Relaxed crystal structures

Mn2TaSe6 (C2/m), relaxed in r2SCAN+U:
{"group": "C2/m", "cell": {"a": 13.667, "b": 3.635, "c": 8.764, "beta": 106.15}, "sites": [["Mn", "4i", 0.3331, 0, 0.6676], ["Ta", "2a", 0, 0, 0], ["Se", "4i", 0.0273, 0, 0.3], ["Se", "4i", 0.3024, 0, 0.3693], ["Se", "4i", 0.3608, 0, 0.9744]]}
